Relaxed structures from a DFT study of interstitial O near the interface of amorphous SiO2 on amorphous InGaZnO4

They can include metastable forms and reference structures, such as a clean host or a free molecule. Learned potentials proposed many of the starting structures, and made any amorphous part.

A periodic cell (Ga20In20O151Si35Zn20, charge -2), relaxed in r2SCAN:
246
Lattice="11 0 0 0 11 0 0 0 26.3236" pbc="T T T"
Si 9.361 10.049 0.08
O 9.9 0.519 0.226
O 6.425 4.523 0.208
O 7.041 1.865 0.317
O 7.687 9.966 0.265
Zn 9.093 2.174 0.42
Zn 0.525 5.813 0.423
O 1.72 7.586 0.35
O 4.57 2.649 0.584
Ga 6.337 0.224 0.743
O 1.933 2.574 0.754
O 9.653 6.162 0.754
O 2.203 10.443 0.789
O 7.044 7.261 0.857
In 5.287 6.231 1.165
O 10.157 9.068 1.154
Ga 1.07 9.025 1.545
Zn 3.316 3.614 1.788
In 8.793 7.545 2.006
O 4.271 7.791 2.021
O 9.287 3.181 2.066
In 1.929 1.065 2.229
O 1.036 4.905 2.159
O 6.081 10.897 2.514
O 4.312 5.071 2.569
Zn 4.845 9.378 2.78
Ga 10.783 3.786 2.962
O 0.657 10.569 3.01
O 1.729 8.248 3.112
Zn 7.962 2.507 3.221
O 6.109 2.781 3.277
O 3.259 2.383 3.372
O 10.199 6.924 3.376
O 3.466 10.693 3.37
Zn 1.005 6.351 3.491
O 0.694 2.279 3.631
Zn 3.617 7.142 3.692
O 8.027 8.621 3.686
Ga 5.564 4.445 3.801
O 6.941 5.666 3.891
Zn 7.426 10.382 3.921
In 4.969 1.161 4.017
O 8.555 0.942 4.202
Ga 2.001 9.841 4.176
O 5.072 8.292 4.516
In 10.601 0.719 4.648
O 10.128 4.31 4.619
O 2.402 6.233 4.888
Zn 6.743 7.433 4.894
In 9.778 8.139 4.923
Ga 2.372 2.232 5.041
O 6.186 10.989 5.343
O 1.669 0.546 5.423
O 4.713 4.588 5.448
In 8.344 5.006 5.381
O 2.51 9.041 5.742
O 10.52 9.864 5.673
O 7.202 3.277 5.785
O 4.092 1.868 5.864
O 8.383 6.995 6
Zn 5.023 9.373 6.083
Ga 3.074 5.008 6.201
O 0.083 7.043 6.237
O 1.808 3.574 6.258
In 7.833 1.313 6.356
O 10.027 1.832 6.386
Zn 10.779 3.65 6.354
Ga 1.815 7.528 6.5
Ga 5.594 3.611 6.806
O 6.137 8.016 7.117
In 1.945 10.497 7.273
O 9.367 4.819 7.388
O 2.875 6.344 7.444
Ga 4.4 1.034 7.545
O 8.141 10.542 7.455
Ga 9.953 6.642 7.646
Zn 10.003 9.879 7.559
O 4.194 10.204 7.612
O 6.017 1.866 7.672
O 6.484 4.969 7.827
O 3.943 3.904 7.902
Ga 7.503 8.88 7.934
O 1.558 8.635 8.247
O 2.694 1.266 8.265
Zn 10.271 1.65 8.376
Ga 2.33 3.048 8.41
O 9.203 8.197 8.364
O 8.404 2.236 8.511
Zn 5.689 6.668 8.475
O 0.26 10.998 8.478
Ga 7.926 4.059 8.62
O 0.496 3.251 8.744
O 0.289 6.182 8.923
In 2.262 6.95 9.408
Ga 6.729 1.49 9.454
O 4.307 7.646 9.539
O 6.815 9.156 9.646
Ga 10.737 4.641 9.714
In 4.719 9.636 9.729
O 4.999 0.712 9.819
Zn 4.779 4.103 9.792
O 6.561 3.322 9.986
O 8.905 4.84 10.025
Zn 0.9 9.616 9.965
O 3.064 3.052 10.235
O 6.309 6.204 10.502
O 3.488 5.556 10.605
O 2.799 10.117 10.762
O 7.665 0.738 10.888
In 3.128 1.132 10.941
In 8.36 9.679 10.881
O 10.323 10.317 10.893
O 1.388 7.985 11.127
Ga 7.925 5.853 11.279
Ga 4.763 6.743 11.345
O 0.539 4.935 11.365
O 9.783 2.51 11.454
Zn 2.373 4.262 11.554
O 9.004 7.277 11.697
Ga 10.59 0.889 11.838
In 7.746 2.711 11.792
O 1.276 1.603 11.995
O 4.746 8.502 12.068
O 5.737 2.516 12.414
In 0.137 6.878 12.352
O 7.604 4.654 12.646
Zn 10.61 3.799 12.656
In 2.684 8.932 12.704
O 7.579 9.477 12.814
O 3.608 1.097 13.047
O 4.569 5.715 13.105
O 9.934 0.054 13.425
O 2.184 6.854 13.427
O 2.462 4.153 13.493
Zn 8.53 7.914 13.541
Ga 5.765 9.188 13.519
Zn 7.909 0.235 13.641
Si 5.102 1.52 13.555
O 5.931 0.121 13.675
O 10.248 5.469 13.667
O 10.425 8.381 13.708
O 1.383 10.167 13.773
In 5.938 4.196 13.916
Si 3.118 5.616 13.916
In 1.923 2 14.01
O 8.228 2.103 14.036
Si 10.848 9.88 14.141
O 10.878 2.662 14.197
O 6.679 7.746 14.4
O 4.093 9.172 14.516
O 5.05 2.506 14.814
Si 9.475 2.526 15.007
Si 9.778 5.432 15.207
O 8.678 6.625 15.437
O 6.366 5.288 15.549
O 3.443 5.632 15.507
O 9.116 4.008 15.583
Si 7.028 6.714 15.618
O 10.394 10.007 15.708
O 2.078 1.969 16.006
O 0.072 5.681 16.134
Si 4.077 9.651 16.071
O 9.717 1.518 16.249
O 5.396 10.563 16.262
O 2.765 10.474 16.493
O 7.913 10.713 16.476
Si 9.514 10.967 16.653
Si 3.627 5.102 17.027
O 6.683 7.397 17.042
Si 2.492 0.945 17.148
O 4.416 3.718 17.088
O 4.246 8.434 17.111
Si 6.527 0.156 17.221
O 6.342 1.758 17.356
O 2.13 4.947 17.647
Si 0.604 5.473 17.631
Si 4.995 2.488 17.927
Si 5.298 7.481 17.878
O 3.823 1.374 17.991
O 4.497 6.09 17.978
O 9.953 10.666 18.172
O 1.332 0.8 18.266
O 0.537 6.937 18.33
O 10.64 4.449 18.434
O 6.459 10.521 18.706
Si 10.953 0.595 19.048
O 10.136 1.971 19.231
O 5.776 8.057 19.325
O 5.412 3.018 19.408
O 2.585 8.096 19.579
Si 10.393 3.479 19.703
Si 1.174 7.312 19.753
Si 5.894 9.589 19.89
O 4.365 9.924 20.326
O 3.16 3.893 20.384
O 0.239 10.928 20.482
O 0.695 3.442 20.647
Si 4.744 3.791 20.647
O 9.133 3.973 20.586
O 1.433 5.95 20.569
O 0.191 8.295 20.581
O 5.264 5.321 20.795
Si 3.339 8.793 20.844
Si 1.834 4.475 21.077
O 6.79 9.806 21.202
Si 0.626 9.649 21.376
O 4.012 7.596 21.704
O 2.209 9.567 21.7
O 5.017 2.989 22.019
Si 5.018 6.364 22.014
Si 8.856 3.964 22.182
O 6.459 7.013 22.267
O 7.6 3.013 22.506
O 8.542 5.47 22.65
O 2.011 4.571 22.667
O 8.869 8.062 22.748
Si 6.846 10.39 22.732
O 6.135 0.833 22.838
O 10.891 9.742 22.79
Si 6.173 2.431 22.998
O 10.183 3.523 22.976
Si 7.847 6.855 23.047
O 8.431 10.639 23.033
O 4.418 5.487 23.255
Si 9.443 9.435 23.395
O 6.215 9.377 23.782
Si 2.943 5.093 23.875
O 5.888 2.881 24.52
Si 10.649 3.675 24.534
O 2.434 6.519 24.464
O 7.507 6.795 24.627
O 0.72 2.457 24.77
O 2.992 3.834 24.931
O 0.276 5.053 25.006
O 2.941 9.221 24.967
O 9.597 9.286 24.986
O 2.92 1.012 25.13
O 9.204 3.513 25.351
Si 2.197 2.464 25.464
Si 2.901 7.67 25.513
In 6.337 8.439 25.552
O 4.492 7.276 25.769
Si 3.255 10.572 25.838
In 8.263 5.34 25.93
Si 5.91 3 26.151
O 4.851 10.447 26.257

A periodic cell (Ga20In20O151Si35Zn20, charge -2), relaxed in r2SCAN:
246
Lattice="11 0 0 0 11 0 0 0 26.3236" pbc="T T T"
O 6.412 4.564 0.105
O 7.504 9.987 0.102
Si 9.173 10.004 0.125
O 6.929 1.867 0.352
O 1.387 7.728 0.39
O 9.756 0.422 0.481
Zn 8.952 2.075 0.487
Zn 1.017 5.585 0.484
O 4.512 2.761 0.637
O 2.954 5.351 0.631
Ga 6.202 0.241 0.718
O 1.851 2.543 0.684
In 4.88 5.964 0.802
O 2.222 10.589 0.766
O 9.222 5.997 1.242
O 9.683 8.92 1.249
O 6.2 7.712 1.298
Zn 3.086 3.809 1.783
Ga 0.507 8.641 1.779
In 8.18 7.456 2.046
O 9.067 3.186 2.077
In 1.97 1.036 2.188
O 0.933 4.702 2.262
O 6.079 10.718 2.471
Zn 5.062 8.976 2.551
O 3.237 8.246 2.652
Ga 10.673 3.544 2.847
O 4.61 5.341 2.77
O 0.838 10.032 3.038
O 0.09 7.417 3.142
O 0.389 1.898 3.245
Zn 7.952 2.313 3.3
O 6.124 2.746 3.257
O 3.14 2.6 3.42
O 3.47 10.957 3.352
Ga 5.795 4.46 3.813
Zn 3.905 6.832 3.803
O 8.17 8.523 3.804
Ga 2.474 9.492 3.773
Zn 0.935 5.812 3.851
Zn 7.441 10.277 3.888
In 5.021 1.141 3.968
O 7.223 5.639 3.973
O 8.623 0.782 4.234
O 5.309 8.147 4.421
O 10.439 4.402 4.566
In 10.72 0.575 4.678
In 10.054 8.124 4.773
O 2.511 6.132 4.946
Ga 2.611 2.264 5.148
Zn 6.94 7.334 5.1
O 6.231 10.92 5.302
In 8.555 4.876 5.411
O 1.672 0.757 5.51
O 4.901 4.603 5.471
O 2.611 9.041 5.555
O 7.344 3.186 5.697
O 10.533 9.824 5.765
O 4.296 1.884 5.9
O 8.728 6.911 5.954
Zn 5.118 9.323 5.97
O 0.284 6.993 6.128
In 7.933 1.222 6.333
O 10.084 1.838 6.338
O 1.962 3.596 6.35
Ga 3.279 4.999 6.293
Zn 10.951 3.59 6.37
Ga 2.001 7.534 6.436
Ga 5.737 3.538 6.772
O 6.303 7.942 7.043
In 2.029 10.505 7.135
O 9.537 4.75 7.38
O 3.133 6.432 7.431
Ga 10.064 6.645 7.506
O 4.288 10.145 7.532
Ga 4.544 0.975 7.609
O 6.174 1.825 7.643
Zn 10.07 9.848 7.636
O 8.188 10.546 7.573
O 6.645 4.938 7.752
O 4.084 3.91 7.915
Ga 7.591 8.847 7.966
O 1.677 8.648 8.126
O 2.812 1.244 8.258
Zn 10.386 1.64 8.338
O 9.293 8.146 8.349
Ga 2.443 3.033 8.392
Zn 5.721 6.61 8.418
O 0.38 10.993 8.445
O 8.535 2.22 8.535
Ga 8.032 4.03 8.625
O 0.604 3.232 8.758
O 0.415 6.178 8.8
Ga 6.884 1.448 9.423
In 2.332 6.987 9.36
O 4.394 7.646 9.52
Ga 10.813 4.675 9.631
O 5.095 0.697 9.715
O 6.875 9.075 9.663
In 4.788 9.627 9.704
Zn 4.881 4.109 9.824
Zn 0.984 9.666 9.912
O 6.659 3.29 9.954
O 8.983 4.902 9.984
O 3.161 3.065 10.23
O 6.3 6.109 10.472
O 3.501 5.584 10.58
O 2.875 10.126 10.738
O 10.36 10.325 10.835
O 7.714 0.697 10.92
In 3.17 1.14 10.9
In 8.417 9.618 10.914
O 1.41 8.028 11.067
Ga 7.952 5.86 11.238
O 0.563 4.983 11.312
Ga 4.786 6.75 11.329
O 9.797 2.536 11.422
Zn 2.392 4.282 11.511
O 8.988 7.32 11.674
Ga 10.597 0.906 11.778
In 7.765 2.71 11.791
O 1.296 1.599 11.935
O 4.761 8.5 12.071
In 0.157 6.924 12.309
O 5.739 2.537 12.371
Zn 10.623 3.847 12.597
O 7.628 4.674 12.619
In 2.695 8.966 12.696
O 7.586 9.465 12.832
O 3.618 1.124 13.013
O 4.57 5.725 13.092
O 9.94 0.077 13.371
O 2.189 6.883 13.381
Si 5.111 1.545 13.524
O 2.452 4.177 13.454
Ga 5.757 9.213 13.527
O 5.937 0.143 13.636
Zn 7.914 0.247 13.583
O 10.257 5.518 13.623
Zn 8.528 7.907 13.565
O 10.43 8.41 13.683
O 1.379 10.195 13.775
In 5.953 4.221 13.889
Si 3.108 5.635 13.887
In 1.913 2.009 13.96
O 8.225 2.117 13.987
O 10.876 2.702 14.139
Si 10.834 9.914 14.126
O 6.629 7.777 14.425
O 4.064 9.257 14.507
O 5.077 2.53 14.783
Si 9.472 2.563 14.946
Si 9.762 5.465 15.157
O 8.65 6.657 15.381
O 9.088 4.043 15.506
O 6.352 5.3 15.535
O 3.394 5.667 15.485
Si 6.995 6.732 15.62
O 10.327 10.054 15.682
O 2.079 1.994 15.954
O 0.03 5.7 16.116
Si 4.043 9.725 16.072
O 9.713 1.577 16.201
O 5.341 10.671 16.255
O 2.722 10.513 16.548
O 7.866 10.81 16.474
Si 9.472 0.04 16.634
Si 3.566 5.141 17.01
O 4.366 3.763 17.064
O 6.668 7.382 17.063
O 4.258 8.486 17.073
Si 6.478 0.233 17.231
Si 2.44 1.012 17.15
O 6.285 1.829 17.423
O 2.068 4.968 17.63
Si 0.556 5.542 17.622
Si 5.264 7.511 17.871
O 3.754 1.448 18.019
Si 4.927 2.563 17.961
O 4.427 6.139 17.96
O 1.241 0.954 18.242
O 0.554 7.047 18.232
O 9.899 10.797 18.165
O 10.552 4.597 18.481
O 6.417 10.547 18.693
Si 10.873 0.749 19.052
O 10.037 2.12 19.268
O 5.723 8.091 19.319
O 5.305 3.145 19.432
O 2.577 8.175 19.566
Si 1.141 7.429 19.677
Si 10.291 3.632 19.759
Si 5.861 9.62 19.885
O 4.344 9.988 20.342
O 0.171 0.065 20.479
O 3.073 4.009 20.472
O 1.338 6.06 20.492
O 0.136 8.429 20.453
O 0.606 3.564 20.679
Si 4.659 3.887 20.705
O 9.064 4.178 20.682
O 5.19 5.41 20.896
Si 3.292 8.877 20.852
Si 1.729 4.621 21.099
O 6.783 9.801 21.183
Si 0.547 9.745 21.324
O 3.966 7.697 21.738
O 2.131 9.656 21.659
O 4.948 3.049 22.047
Si 4.926 6.448 22.117
Si 8.753 4.042 22.277
O 7.533 3.017 22.486
O 6.373 7.013 22.493
O 1.827 4.826 22.68
O 10.784 9.744 22.723
Si 6.769 10.39 22.718
O 6.074 0.845 22.766
O 8.797 8.023 22.93
Si 6.104 2.435 22.995
O 10.114 3.608 23.013
O 8.365 5.439 23.013
O 8.341 10.617 23.096
Si 7.726 6.891 23.334
O 4.27 5.619 23.36
Si 9.392 9.446 23.451
O 6.073 9.379 23.723
Si 2.788 5.198 23.925
O 5.817 2.836 24.525
Si 10.496 3.605 24.598
O 2.193 6.589 24.551
O 0.624 2.464 24.747
O 2.851 3.807 24.764
O 7.425 6.912 24.943
O 2.682 9.319 24.926
O 2.89 1.076 24.989
O 9.656 9.379 25.031
O 9.029 3.278 25.307
O 10.84 5.02 25.314
Si 2.127 2.471 25.415
Si 2.593 7.81 25.573
In 6.017 8.592 25.58
Si 3.128 10.659 25.78
In 8.437 5.21 25.927
O 4.195 7.565 25.905
O 4.766 10.475 26.144
Si 5.836 3.027 26.153

A periodic cell (Ga20In20O151Si35Zn20), relaxed in r2SCAN:
246
Lattice="11 0 0 0 11 0 0 0 26.3236" pbc="T T T"
O 4.762 10.279 0.015
Si 9.315 10.095 0.123
O 7.631 10.018 0.178
O 6.747 1.874 0.395
O 3.811 7.369 0.403
O 9.811 0.552 0.456
O 1.222 7.583 0.456
Zn 8.856 2.139 0.608
O 4.696 3.737 0.574
Zn 0.402 5.739 0.649
Ga 6.249 0.158 0.724
O 2.162 2.555 0.733
O 2.136 10.505 0.805
In 5.541 5.756 0.973
O 9.505 5.963 1.053
O 6.677 7.494 1.202
O 9.916 9.042 1.224
Zn 3.031 3.891 1.973
In 8.636 7.521 2
Ga 0.762 8.702 1.976
In 1.883 1.026 2.195
O 9.045 3.2 2.203
O 1.052 4.749 2.243
O 6.023 10.777 2.485
O 4.327 5.387 2.667
Zn 4.583 9.353 2.676
O 2.564 8.414 2.833
Ga 10.676 3.616 2.893
O 10.814 7.455 3.14
O 0.678 10.261 3.142
O 5.993 2.829 3.176
O 3.482 10.889 3.319
O 0.458 2.03 3.362
O 3.143 2.521 3.433
Zn 7.847 2.466 3.486
Zn 3.608 6.968 3.689
O 8.11 8.542 3.749
Ga 5.55 4.494 3.807
O 7.008 5.627 3.919
Zn 7.359 10.286 3.876
In 5 1.188 3.999
Zn 0.735 5.919 3.971
Ga 2.201 9.825 4.143
O 5.074 8.196 4.223
O 8.534 0.807 4.256
O 10.325 4.518 4.53
In 10.624 0.608 4.671
O 2.395 6.134 4.931
Zn 6.774 7.393 4.893
In 9.891 8.198 4.878
Ga 2.537 2.213 5.164
O 6.106 10.87 5.279
O 1.742 0.559 5.388
In 8.37 4.931 5.413
O 4.754 4.591 5.46
O 7.264 3.142 5.585
O 2.638 9.006 5.702
O 10.617 9.84 5.806
O 4.243 1.9 5.913
O 8.556 6.94 5.916
Zn 4.968 9.297 5.949
O 0.172 6.984 6.111
O 10.093 1.853 6.324
O 1.85 3.562 6.263
Ga 3.136 4.983 6.281
In 7.907 1.236 6.373
Zn 10.855 3.644 6.354
Ga 1.877 7.527 6.516
Ga 5.608 3.494 6.741
O 6.176 7.931 6.924
In 1.964 10.484 7.245
O 9.434 4.754 7.312
O 3.002 6.388 7.443
O 8.162 10.465 7.421
Ga 9.983 6.608 7.527
Ga 4.485 0.951 7.647
O 6.115 1.812 7.618
O 4.219 10.132 7.573
O 6.579 4.899 7.657
Zn 10.025 9.821 7.676
O 3.986 3.903 7.904
Ga 7.493 8.807 7.869
O 2.727 1.259 8.19
O 1.552 8.612 8.175
O 9.195 8.113 8.301
Zn 10.343 1.654 8.359
Zn 5.64 6.588 8.354
O 8.469 2.204 8.456
Ga 2.384 3.027 8.454
O 0.306 10.995 8.485
Ga 7.946 4.015 8.609
O 0.546 3.244 8.741
O 0.347 6.147 8.787
Ga 6.789 1.459 9.419
In 2.272 6.955 9.401
O 4.342 7.614 9.485
O 6.825 9.089 9.581
O 5.008 0.703 9.691
Ga 10.764 4.662 9.665
In 4.74 9.599 9.729
Zn 4.824 4.101 9.842
O 6.606 3.291 9.928
O 8.93 4.884 9.936
Zn 0.918 9.643 9.99
O 3.116 3.028 10.248
O 6.27 6.092 10.423
O 3.468 5.551 10.581
O 2.831 10.108 10.739
O 7.656 0.686 10.847
In 8.344 9.619 10.891
O 10.298 10.314 10.861
In 3.138 1.116 10.973
O 1.377 7.995 11.085
Ga 7.914 5.835 11.22
O 0.528 4.961 11.324
Ga 4.769 6.723 11.314
O 9.762 2.505 11.412
Zn 2.357 4.261 11.537
O 8.956 7.288 11.657
Ga 10.569 0.884 11.825
In 7.732 2.646 11.812
O 1.267 1.588 11.962
O 4.755 8.494 12.031
O 5.703 2.5 12.348
In 0.132 6.901 12.343
Zn 10.56 3.828 12.607
O 7.607 4.631 12.586
In 2.693 8.927 12.724
O 7.575 9.472 12.823
O 3.598 1.099 13.055
O 4.569 5.714 13.071
O 9.922 0.054 13.413
O 2.187 6.862 13.383
Si 5.103 1.526 13.534
O 2.456 4.164 13.466
Zn 8.51 7.89 13.542
Ga 5.756 9.189 13.514
O 5.93 0.126 13.649
O 10.24 5.493 13.641
Zn 7.909 0.2 13.734
O 10.404 8.388 13.691
O 1.367 10.16 13.754
In 5.953 4.211 13.894
Si 3.117 5.623 13.892
In 1.897 2.023 13.989
O 8.216 2.101 14.013
O 10.856 2.684 14.135
Si 10.833 9.883 14.142
O 6.638 7.739 14.381
O 4.083 9.21 14.503
O 5.093 2.522 14.781
Si 9.468 2.55 14.974
Si 9.766 5.457 15.186
O 8.655 6.648 15.396
O 9.1 4.03 15.539
O 6.361 5.288 15.534
O 3.428 5.661 15.481
Si 7.003 6.723 15.609
O 10.373 10.026 15.707
O 2.089 2.014 15.972
O 0.044 5.709 16.128
Si 4.064 9.693 16.069
O 9.736 1.554 16.215
O 5.385 10.604 16.263
O 7.902 10.784 16.442
O 2.751 10.518 16.49
Si 9.509 0.013 16.649
O 4.392 3.745 17.046
Si 3.602 5.13 17.007
O 6.664 7.408 17.029
Si 2.472 0.998 17.133
O 4.234 8.464 17.091
Si 6.518 0.2 17.224
O 6.315 1.798 17.39
O 2.105 4.97 17.628
Si 0.591 5.534 17.626
Si 4.961 2.538 17.929
Si 5.277 7.506 17.866
O 3.791 1.423 17.997
O 4.472 6.115 17.963
O 1.281 0.9 18.224
O 9.92 10.767 18.184
O 0.579 7.019 18.282
O 10.606 4.565 18.478
O 6.495 10.54 18.702
Si 10.925 0.709 19.049
O 10.102 2.085 19.267
O 5.763 8.084 19.31
O 5.34 3.121 19.401
O 2.625 8.114 19.597
Si 10.374 3.591 19.745
Si 1.17 7.407 19.721
Si 5.903 9.612 19.877
O 4.378 9.985 20.299
O 0.261 0.059 20.483
O 3.149 4.091 20.484
O 0.19 8.436 20.493
O 1.333 6.063 20.592
O 0.69 3.535 20.671
Si 4.732 3.892 20.668
O 9.144 4.119 20.681
Si 3.368 8.851 20.843
O 5.336 5.389 20.866
Si 1.778 4.614 21.122
O 6.775 9.773 21.219
Si 0.641 9.752 21.338
O 4.104 7.699 21.728
O 2.221 9.622 21.684
O 4.994 3.028 22.008
Si 5.04 6.427 22.076
Si 8.863 3.977 22.266
O 7.568 3.069 22.54
O 6.496 6.954 22.507
O 1.868 4.749 22.727
Si 6.836 10.392 22.735
O 6.132 0.847 22.808
O 8.933 8.074 22.821
O 10.906 9.806 22.759
Si 6.138 2.441 22.974
O 10.189 3.42 23.001
O 8.61 5.433 22.987
O 8.422 10.652 23.027
Si 7.92 6.893 23.22
O 4.321 5.573 23.274
Si 9.481 9.5 23.408
O 6.216 9.407 23.827
Si 2.894 5.12 23.91
O 5.787 2.862 24.504
Si 10.602 3.417 24.572
O 2.329 6.417 24.738
O 0.785 2.346 24.802
O 2.972 3.77 24.822
O 7.728 6.929 24.843
O 9.684 9.44 25.006
O 3.051 0.978 25.129
O 2.762 9.128 25.073
O 10.928 4.907 25.193
O 9.174 3.13 25.323
Si 2.282 2.412 25.438
In 8.756 5.238 25.633
In 6.378 8.461 25.607
O 4.797 6.976 25.653
Si 2.472 7.671 25.739
Si 3.168 10.515 25.889
Si 5.977 3.189 26.075
O 6.942 4.502 26.295

A periodic cell (Ga20In20O151Si35Zn20, charge +1, net moment 1 μB), relaxed in r2SCAN:
246
Lattice="11 0 0 0 11 0 0 0 26.3236" pbc="T T T"
O 6.845 4.579 0.005
O 7.57 9.956 0.097
Si 9.248 10.068 0.089
O 6.713 1.919 0.389
O 9.702 0.52 0.491
O 1.456 7.499 0.462
Zn 8.829 2.153 0.595
O 4.62 3.748 0.569
Zn 0.401 5.753 0.592
Ga 6.276 0.179 0.669
O 2.152 2.493 0.715
O 2.083 10.445 0.755
In 5.333 5.816 0.894
O 9.48 6.042 0.97
O 6.484 7.564 1.212
O 9.868 9.009 1.2
O 3.561 8.411 1.823
Ga 0.676 8.673 1.827
In 8.484 7.505 1.921
Zn 3.027 3.828 1.958
In 1.938 0.951 2.152
O 9.072 3.208 2.193
O 1.072 4.698 2.189
O 6.213 10.84 2.467
O 4.341 5.365 2.702
O 2.637 8.134 2.747
Zn 5.096 9.281 2.779
Ga 10.725 3.549 2.865
O 10.94 7.411 3.078
O 0.833 10.12 3.108
O 6.023 2.794 3.168
O 0.471 1.927 3.298
O 3.626 10.713 3.29
O 3.164 2.403 3.398
Zn 7.88 2.451 3.464
O 8.156 8.518 3.709
Ga 5.628 4.468 3.778
O 7.073 5.611 3.91
Zn 0.82 5.855 3.905
Zn 7.511 10.297 3.92
In 5.056 1.134 3.983
Zn 3.864 6.835 3.983
O 8.597 0.841 4.292
O 5.201 8.13 4.343
Ga 2.269 9.976 4.268
O 10.415 4.457 4.511
In 10.663 0.615 4.699
In 9.985 8.144 4.786
O 2.434 6.085 4.942
Zn 6.897 7.35 4.994
Ga 2.619 2.199 5.168
O 6.168 10.815 5.254
O 1.814 0.523 5.389
O 4.797 4.579 5.436
In 8.469 4.89 5.363
O 7.313 3.138 5.582
O 2.712 8.936 5.66
O 10.664 9.808 5.73
O 4.31 1.864 5.891
O 8.646 6.908 5.866
Zn 5.08 9.292 6.026
O 0.218 6.957 6.08
O 1.896 3.534 6.234
Ga 3.19 4.942 6.327
In 7.979 1.262 6.417
O 10.169 1.835 6.356
Zn 10.917 3.634 6.396
Ga 1.909 7.495 6.514
Ga 5.675 3.504 6.734
O 6.268 7.923 6.987
O 9.474 4.741 7.293
In 2.051 10.446 7.303
O 3.058 6.382 7.442
O 8.241 10.46 7.402
Ga 10.032 6.592 7.502
O 6.162 1.815 7.62
Zn 10.102 9.781 7.617
O 4.256 10.134 7.587
Ga 4.532 0.959 7.674
O 6.611 4.9 7.669
O 4.016 3.881 7.89
Ga 7.567 8.829 7.928
O 1.573 8.581 8.136
O 2.76 1.266 8.156
O 9.262 8.098 8.277
Zn 10.386 1.626 8.404
Zn 5.698 6.602 8.411
O 8.514 2.209 8.468
Ga 2.416 3.018 8.483
O 0.353 10.962 8.473
Ga 7.98 4.023 8.618
O 0.576 3.242 8.738
O 0.403 6.121 8.753
Ga 6.817 1.474 9.441
In 2.301 6.962 9.403
O 4.361 7.639 9.501
O 6.878 9.121 9.62
O 5.031 0.715 9.689
Ga 10.791 4.668 9.67
In 4.788 9.61 9.802
O 6.638 3.304 9.933
Zn 4.858 4.109 9.863
O 8.958 4.928 9.92
Zn 0.922 9.668 10.03
O 3.147 3.031 10.255
O 6.283 6.109 10.428
O 3.496 5.553 10.575
O 2.844 10.13 10.745
O 7.666 0.704 10.872
O 10.31 10.377 10.857
In 3.151 1.131 11.017
In 8.372 9.649 10.967
O 1.383 8.011 11.072
Ga 7.933 5.853 11.225
O 0.546 4.985 11.326
Ga 4.779 6.735 11.335
O 9.765 2.545 11.41
Zn 2.372 4.274 11.539
O 8.955 7.32 11.667
In 7.734 2.651 11.85
Ga 10.574 0.931 11.851
O 1.275 1.635 11.97
O 4.77 8.523 12.033
O 5.689 2.515 12.346
In 0.138 6.926 12.35
Zn 10.561 3.863 12.615
O 7.603 4.651 12.584
In 2.695 8.947 12.745
O 7.585 9.488 12.883
O 3.593 1.115 13.085
O 4.567 5.739 13.077
O 9.912 0.078 13.413
O 2.186 6.882 13.379
Si 5.102 1.548 13.547
O 2.455 4.185 13.465
Ga 5.752 9.208 13.545
O 10.222 5.524 13.638
Zn 8.508 7.888 13.576
O 5.924 0.145 13.654
O 10.405 8.412 13.685
O 1.358 10.19 13.742
Zn 7.899 0.207 13.823
In 5.954 4.235 13.907
Si 3.113 5.642 13.901
In 1.892 2.058 14.007
O 8.204 2.118 14.018
O 10.843 2.706 14.135
Si 10.826 9.909 14.141
O 6.605 7.74 14.392
O 4.061 9.224 14.507
O 5.099 2.548 14.788
Si 9.456 2.574 14.978
Si 9.747 5.48 15.186
O 8.635 6.673 15.396
O 9.078 4.053 15.531
O 3.414 5.668 15.487
O 6.354 5.297 15.554
Si 6.978 6.739 15.628
O 10.355 10.046 15.702
O 2.078 2.045 15.984
O 0.026 5.72 16.124
Si 4.03 9.709 16.078
O 9.716 1.571 16.213
O 5.361 10.609 16.255
O 7.877 10.799 16.418
O 2.719 10.54 16.493
Si 9.486 0.029 16.644
Si 3.572 5.132 17.018
O 6.631 7.425 17.044
Si 2.442 1.02 17.146
O 4.372 3.752 17.064
O 4.199 8.479 17.097
Si 6.492 0.202 17.221
O 6.292 1.798 17.383
O 2.07 4.965 17.624
Si 0.558 5.537 17.628
Si 4.942 2.538 17.934
Si 5.239 7.518 17.878
O 3.766 1.427 18.008
O 4.434 6.128 17.97
O 1.233 0.942 18.219
O 9.881 10.784 18.179
O 0.553 7.023 18.277
O 10.555 4.578 18.474
O 6.458 10.535 18.697
Si 10.878 0.735 19.046
O 10.029 2.098 19.274
O 5.715 8.093 19.326
O 5.345 3.102 19.409
O 2.587 8.139 19.596
Si 10.303 3.609 19.745
Si 1.146 7.404 19.716
Si 5.858 9.624 19.885
O 4.337 9.994 20.326
O 3.095 3.996 20.406
O 0.222 0.058 20.463
O 0.152 8.414 20.497
O 1.348 6.046 20.562
O 0.622 3.533 20.661
Si 4.677 3.86 20.651
O 9.092 4.164 20.701
O 5.215 5.38 20.854
Si 3.314 8.864 20.858
Si 1.755 4.577 21.067
O 6.733 9.806 21.227
Si 0.582 9.749 21.322
O 4.027 7.695 21.747
O 2.158 9.628 21.695
O 4.937 3.026 22.015
Si 4.972 6.423 22.063
Si 8.8 3.986 22.281
O 6.45 6.949 22.423
O 7.518 3.047 22.522
O 1.891 4.684 22.668
O 10.8 9.821 22.715
Si 6.727 10.375 22.762
O 6.058 0.847 22.871
O 8.872 8.033 22.876
Si 6.084 2.446 22.982
O 10.135 3.433 23.004
O 8.504 5.409 23.087
O 8.3 10.596 23.138
Si 7.806 6.893 23.248
O 4.321 5.585 23.321
Si 9.417 9.473 23.421
O 6.023 9.363 23.784
Si 2.871 5.073 23.873
O 5.755 2.916 24.507
Si 10.541 3.422 24.575
O 2.255 6.359 24.67
O 0.711 2.34 24.825
O 2.93 3.725 24.797
O 7.512 6.947 24.86
O 2.821 9.088 25.049
O 9.716 9.422 25.007
O 2.982 0.939 25.089
O 10.867 4.91 25.189
O 9.101 3.149 25.318
Si 2.229 2.376 25.413
In 8.671 5.26 25.589
In 6.082 8.467 25.589
Si 2.687 7.573 25.656
Si 3.146 10.487 25.852
O 4.268 7.187 26.018
Si 5.929 3.23 26.079
O 4.753 10.331 26.319
